Relaxed surfaces of CoYSi2 (P63/mmc)

Miller indices refer to the conventional cell with roughly a = 3.9 Å, c = 9.5 Å. A slab's termination, or an adsorbate's site, needn't be the most stable one. Unless it was free, the lattice is the bulk crystal's, which may come from another functional.

A (0001) slab (4 Co, 8 Si and 4 Y atoms), relaxed in r2SCAN with the first 8 atoms held:
16
Lattice="3.8627 0 0 -1.9313 3.3452 0 0 0 33.104" pbc="T T F"
Si 0 2.23 12.566
Co 0 0 13.163
Si 1.931 1.115 13.759
Y 0 2.23 15.621
Si 1.931 1.115 17.483
Co 0 0 18.079
Si 0 2.23 18.676
Y 1.931 1.115 20.538
Si 1.931 1.115 7.641
Co 0 0 8.325
Si 0 2.23 8.757
Y 1.931 1.115 10.711
Si 0 2.23 22.404
Co 0 0 22.962
Si 1.931 1.115 23.642
Y 0 2.23 25.391

A (10-12) slab (8 Co, 16 Si and 8 Y atoms), relaxed in r2SCAN:
32
Lattice="3.8627 0 0 0 11.8932 0 0 0 26.1118" pbc="T T F"
Si 0 2.313 7.807
Si 1.931 9.158 8.344
Y 0 11.282 8.501
Co 1.931 2.107 8.89
Co 0 8.271 9.067
Y 0 4.833 9.333
Si 1.931 6.952 9.3
Si 0 2.041 10.177
Si 1.931 0.397 10.391
Si 0 7.311 11.045
Y 1.931 9.492 11.248
Co 0 0.284 11.654
Co 1.931 6.247 11.706
Y 1.931 2.951 12.124
Si 0 5.12 12.249
Si 1.931 0.176 12.936
Si 0 10.438 13.176
Si 1.931 5.494 13.862
Y 0 7.663 13.988
Co 0 4.367 14.405
Co 1.931 10.33 14.457
Y 0 1.122 14.863
Si 1.931 3.303 15.067
Si 0 10.216 15.721
Si 1.931 8.573 15.935
Si 0 3.662 16.812
Y 1.931 5.781 16.779
Co 1.931 2.342 17.045
Co 0 8.507 17.222
Y 1.931 11.225 17.611
Si 0 1.456 17.768
Si 1.931 8.301 18.305

A (10-13) slab (20 Co, 40 Si and 20 Y atoms), relaxed in r2SCAN:
80
Lattice="7.7253 0 0 1.9313 14.0499 0 0 0 27.0058" pbc="T T F"
Co 7.725 3.487 7.915
Si 3.862 10.352 8.457
Si 7.726 10.373 8.462
Si 3.864 1.336 8.69
Si 1.965 2.964 8.743
Si 5.759 2.963 8.743
Y 1.867 5.91 8.691
Y 5.858 5.91 8.691
Si 7.725 1.406 8.764
Si 3.862 7.985 8.949
Si 7.726 8.029 8.964
Co 5.794 9.346 8.982
Co 1.932 9.35 8.986
Y 1.934 12.432 9.043
Y 5.792 12.436 9.035
Co 1.929 1.048 10.004
Co 5.797 1.047 10.007
Si 1.934 8.052 10.771
Si 5.791 8.052 10.772
Y 7.725 3.555 10.934
Y 3.862 3.515 10.978
Si 3.867 13.036 11.081
Si 7.721 13.037 11.082
Si 3.862 0.626 11.16
Si 7.727 0.662 11.178
Co 3.862 6.88 11.19
Co 7.725 6.859 11.166
Y 3.865 10.14 11.381
Y 7.723 10.142 11.388
Si 1.943 5.643 11.511
Si 5.782 5.644 11.511
Co 1.933 12.703 12.3
Co 5.792 12.682 12.311
Si 7.726 5.713 13.141
Si 3.862 5.713 13.153
Y 1.938 1.169 13.297
Y 5.788 1.173 13.296
Co 1.931 4.492 13.503
Co 5.794 4.492 13.503
Si 1.932 10.693 13.471
Si 5.793 10.687 13.477
Si 3.862 12.341 13.534
Si 7.726 12.348 13.529
Y 1.925 7.816 13.709
Y 5.8 7.812 13.71
Si 3.862 3.271 13.865
Si 7.726 3.272 13.853
Co 3.861 10.332 14.706
Co 7.727 10.352 14.695
Si 1.92 3.341 15.495
Si 5.806 3.341 15.494
Y 1.929 12.894 15.624
Y 5.796 12.892 15.618
Co 3.863 2.125 15.84
Co 7.726 2.105 15.816
Si 3.861 8.322 15.828
Si 7.726 8.359 15.846
Si 1.927 9.998 15.925
Si 5.798 9.998 15.924
Y 7.726 5.47 16.028
Y 3.863 5.429 16.071
Si 1.928 0.932 16.234
Si 5.797 0.932 16.234
Co 1.934 7.937 17.002
Co 5.791 7.938 16.999
Si 3.862 0.955 18.042
Y 3.86 10.602 17.963
Y 7.727 10.598 17.971
Co 3.862 13.684 18.02
Co 7.726 13.688 18.024
Si 7.726 1 18.057
Si 3.863 7.579 18.242
Y 1.995 3.075 18.315
Y 5.73 3.075 18.315
Si 1.897 6.02 18.263
Si 5.829 6.022 18.263
Si 7.724 7.649 18.316
Si 1.932 12.682 18.549
Si 5.793 12.661 18.543
Co 3.863 5.497 19.091

A (11-24) slab (14 Co, 28 Si and 14 Y atoms), relaxed in r2SCAN:
56
Lattice="6.6903 0 0 0 12.5047 0 0 0 25.1489" pbc="T T F"
Si 4.607 1.074 7.722
Si 2.084 7.327 7.722
Y 1.045 4.488 8.135
Y 5.645 10.74 8.135
Co 0.026 1.592 8.195
Co 6.664 7.844 8.195
Si 2.277 1.84 8.266
Si 4.414 8.092 8.266
Si 5.511 6.041 9.008
Si 1.179 12.293 9.008
Y 4.473 3.401 9.536
Y 2.217 9.653 9.536
Co 3.385 0.287 9.56
Co 3.305 6.539 9.56
Si 5.607 0.737 9.93
Si 1.083 6.99 9.93
Si 2.232 4.855 10.686
Si 4.458 11.107 10.686
Y 1.145 2.204 11.035
Y 5.546 8.456 11.035
Co 6.681 5.338 11.06
Co 0.009 11.591 11.06
Si 4.464 5.803 11.398
Si 2.227 12.056 11.398
Si 5.58 3.672 12.205
Si 1.11 9.924 12.205
Y 4.453 1.026 12.574
Co 3.345 4.153 12.574
Y 2.238 7.279 12.574
Co 3.345 10.405 12.574
Si 1.11 4.633 12.944
Si 5.58 10.885 12.944
Si 2.227 2.502 13.751
Si 4.464 8.754 13.751
Co 0.009 2.967 14.089
Y 5.546 6.101 14.114
Co 6.681 9.219 14.089
Y 1.145 12.353 14.114
Si 4.458 3.45 14.463
Si 2.232 9.703 14.463
Si 5.607 1.316 15.219
Si 1.083 7.568 15.219
Co 3.385 1.766 15.589
Y 2.217 4.904 15.613
Co 3.305 8.018 15.589
Y 4.473 11.156 15.613
Si 1.179 2.265 16.141
Si 5.511 8.517 16.141
Si 2.277 0.213 16.883
Si 4.414 6.465 16.883
Co 0.026 0.461 16.954
Y 5.645 3.817 17.014
Co 6.664 6.713 16.954
Y 1.045 10.07 17.014
Si 4.607 0.978 17.427
Si 2.084 7.231 17.427

A (0001) slab (16 Co, 32 Si and 16 Y atoms), relaxed in r2SCAN:
64
Lattice="3.8627 0 0 0 13.3807 0 0 0 34.9659" pbc="T T F"
Y 1.931 1.017 7.733
Y 0 11.245 7.77
Si 0 2.313 9.329
Si 0 8.883 9.398
Si 1.931 5.576 9.509
Si 1.931 12.263 9.516
Co 1.931 3.344 10.146
Co 0 0.005 10.161
Co 0 6.678 10.164
Co 1.931 10.044 10.155
Si 0 4.452 10.608
Si 1.931 7.811 10.597
Si 1.931 1.128 10.69
Si 0 11.141 10.735
Y 0 2.237 12.544
Y 0 8.9 12.542
Y 1.931 5.574 12.553
Y 1.931 12.275 12.583
Si 1.931 1.122 14.41
Si 0 4.461 14.398
Si 1.931 7.803 14.405
Si 0 11.138 14.429
Co 1.931 3.346 15.043
Co 0 6.689 15.045
Co 1.931 10.032 15.04
Co 0 13.375 15.031
Si 0 2.23 15.615
Si 1.931 5.575 15.612
Si 0 8.913 15.624
Si 1.931 12.264 15.634
Y 1.931 1.114 17.482
Y 0 4.457 17.478
Y 1.931 7.804 17.484
Y 0 11.147 17.488
Si 0 2.223 19.341
Si 1.931 5.574 19.332
Si 0 8.92 19.351
Si 1.931 12.265 19.354
Co 1.931 3.341 19.926
Co 0 6.685 19.935
Co 1.931 10.037 19.923
Co 0 13.379 19.92
Si 0 4.447 20.537
Si 1.931 1.112 20.561
Si 1.931 7.813 20.556
Si 0 11.151 20.568
Y 0 2.21 22.424
Y 1.931 5.585 22.382
Y 0 8.928 22.422
Y 1.931 12.264 22.413
Si 0 4.45 24.231
Si 1.931 7.818 24.275
Si 1.931 1.121 24.369
Si 0 11.142 24.358
Co 1.931 3.354 24.811
Co 0 6.695 24.805
Co 1.931 10.034 24.82
Co 0 13.368 24.802
Si 1.931 5.572 25.45
Si 1.931 12.266 25.457
Si 0 2.193 25.568
Si 0 9.003 25.637
Y 0 4.555 27.196
Y 1.931 7.707 27.233
